Relaxed point defects in K2PaBiO6 (Fm-3m)

Each is one defect in a periodic cell, named by the atoms that it adds and removes. Nearby atoms may have rearranged, and its site needn't be the most stable one. Unless it was free, the lattice is the bulk crystal's, which may come from another functional.

One O vacancy (Bi6K12O35Pa6), relaxed in r2SCAN:
59
Lattice="8.5214 4.2607 -4.2607 4.2607 -8.5214 -4.2607 -12.7821 12.7821 0" pbc="T T T"
O 8.543 -4.249 -6.436
K 6.412 -2.142 -6.392
O 4.27 -0.007 -6.436
K 2.151 2.131 -6.379
K 6.408 2.102 -6.408
O -0.017 4.278 -6.405
K -2.183 6.354 -6.354
O 0.183 8.514 -6.423
K -2.113 10.668 -6.363
O 8.594 0.021 -6.344
O 4.28 4.241 -6.336
K 2.177 6.284 -6.284
O 4.442 -6.432 -4.264
Bi 4.314 -4.273 -4.261
O 4.284 -2.177 -4.287
O 2.133 0.037 -4.275
Pa 4.302 -0.001 -4.293
O 6.485 0.088 -4.317
O -4.189 2.02 -4.263
O 4.282 2.176 -4.272
Bi -4.344 4.261 -4.261
O -2.232 4.256 -4.256
Pa -0.051 4.253 -4.253
O 2.122 4.256 -4.256
Bi 4.248 4.254 -4.254
O 6.407 4.256 -4.256
Pa 8.492 4.259 -4.259
O -0.017 6.405 -4.278
O -4.18 6.495 -4.252
O -6.389 8.535 -4.298
Bi 0.044 8.507 -4.271
Pa -4.219 8.553 -4.26
O -2.037 8.578 -4.349
O 0.072 10.605 -4.282
O -4.251 10.696 -4.254
O -4.078 14.944 -4.253
O 2.232 -4.359 -4.201
Pa 0.048 -4.273 -4.226
O 0.085 -2.097 -4.212
O -2.028 -0.059 -4.162
Pa -4.213 -0.035 -4.248
Bi 0.054 0 -4.249
O -0.018 2.107 -4.227
O 4.28 6.336 -4.241
O 2.132 8.493 -4.221
O -2.128 12.743 -4.232
Bi -4.217 12.793 -4.247
K 2.217 -2.228 -2.22
K -2.172 2.159 -2.159
K 2.176 2.229 -2.229
O -8.437 8.473 -2.164
O -8.441 12.773 -2.234
O 0.181 0.003 -2.089
O -0.018 4.227 -2.107
K -2.14 6.379 -2.139
O -4.237 8.548 -2.084
K -6.401 10.661 -2.118
O -4.189 4.263 -2.02
K -6.304 6.481 -2.032
